Relaxed structures: P-6m2 MoP(0001) on P-6m2 ZrTe(10-10)

5 cells of MoP(0001) on 3 of ZrTe(10-10), with [10-10] along [1-21-3]; the film is strained by +0.9% and −3.5% in the plane and +0.9% along its normal. The learned potential PET-MAD placed the film on the substrate, for up to three pairs of terminations. DFT then relaxed up to 6 Å on each side of the interface, with the rest of the substrate held and the rest of the film rigid, and the same atoms of each slab alone.

The interface (20 Mo, 20 P, 12 Te and 12 Zr atoms), relaxed in r2SCAN+rVV10:
64
Lattice="3.7854 3.8735 0 -7.5708 3.8735 0 0 0 38.4" pbc="T T F"
Zr -5.69 3.875 7.274
Zr -1.905 3.875 7.274
Zr 1.881 3.875 7.274
Te -0.01 1.937 8.025
Te -3.796 5.81 8.025
Te -0.01 5.81 8.025
Zr -3.788 3.872 10.234
Zr -0.003 3.872 10.234
Zr 3.782 3.872 10.234
Te -1.895 1.936 11.35
Te 1.89 1.936 11.35
Te -1.895 5.809 11.35
Zr -5.667 3.878 13.529
Zr -1.908 3.866 13.533
Zr 1.881 3.871 13.53
Te -0.008 1.928 14.606
Te -3.784 5.827 14.607
Te -0.01 5.797 14.616
Zr 0.001 0.01 16.818
Zr -0.02 3.847 16.813
Zr -3.782 3.885 16.786
Te -1.918 1.928 17.825
Te -5.671 5.802 17.833
Te -1.896 5.814 17.811
Mo -3.99 2.131 20.002
Mo 1.988 3.765 19.981
Mo -3.36 5.254 20.034
Mo -1.019 2.949 20.112
Mo -6.352 4.415 20.053
P -0.503 1.158 21.527
P -2.795 3.507 21.523
P -5.099 5.823 21.518
P -2.009 6.537 21.516
P 0.266 4.276 21.554
Mo -4.049 2.175 23.177
Mo -1.027 2.949 23.191
Mo 2.006 3.72 23.176
Mo -6.321 4.476 23.18
Mo -3.315 5.27 23.178
P -0.509 1.16 24.768
P -2.786 3.489 24.771
P 0.242 4.258 24.772
P -5.064 5.803 24.772
P -2.03 6.575 24.77
Mo -4.056 2.166 26.379
Mo -1.027 2.94 26.379
Mo 2.001 3.715 26.379
Mo -6.327 4.49 26.379
Mo -3.298 5.264 26.379
P -0.519 1.151 27.99
P -2.79 3.475 27.99
P 0.238 4.25 27.99
P -5.061 5.799 27.99
P -2.033 6.574 27.99
Mo -4.056 2.163 29.581
Mo -1.028 2.938 29.581
Mo 2 3.713 29.581
Mo -6.327 4.487 29.581
Mo -3.299 5.262 29.581
P -0.518 1.15 31.199
P -2.789 3.474 31.199
P 0.239 4.249 31.199
P -5.061 5.799 31.199
P -2.032 6.573 31.199

The strained slab of P-6m2 MoP(0001) alone (20 Mo and 20 P atoms), relaxed in r2SCAN+rVV10:
40
Lattice="3.7854 3.8735 0 -7.5708 3.8735 0 0 0 25.6" pbc="T T F"
Mo -4.054 2.161 7.256
Mo -1.026 2.935 7.256
Mo 2.002 3.71 7.256
Mo -6.326 4.484 7.256
Mo -3.297 5.259 7.256
P -0.511 1.166 8.669
P -2.782 3.49 8.669
P 0.246 4.265 8.669
P -5.053 5.814 8.669
P -2.025 6.589 8.669
Mo -4.052 2.174 10.353
Mo -1.023 2.949 10.353
Mo 2.005 3.723 10.353
Mo -6.323 4.498 10.353
Mo -3.294 5.273 10.353
P -0.51 1.165 11.936
P -2.781 3.489 11.936
P 0.247 4.263 11.936
P -5.052 5.813 11.936
P -2.024 6.588 11.936
Mo -4.05 2.172 13.554
Mo -1.022 2.947 13.554
Mo 2.006 3.722 13.554
Mo -6.321 4.496 13.554
Mo -3.293 5.271 13.554
P -0.513 1.158 15.165
P -2.784 3.482 15.165
P 0.244 4.257 15.165
P -5.056 5.806 15.165
P -2.028 6.581 15.165
Mo -4.051 2.17 16.757
Mo -1.022 2.945 16.757
Mo 2.006 3.719 16.757
Mo -6.322 4.494 16.757
Mo -3.294 5.269 16.757
P -0.513 1.157 18.374
P -2.784 3.481 18.374
P 0.244 4.256 18.374
P -5.055 5.805 18.374
P -2.027 6.58 18.374
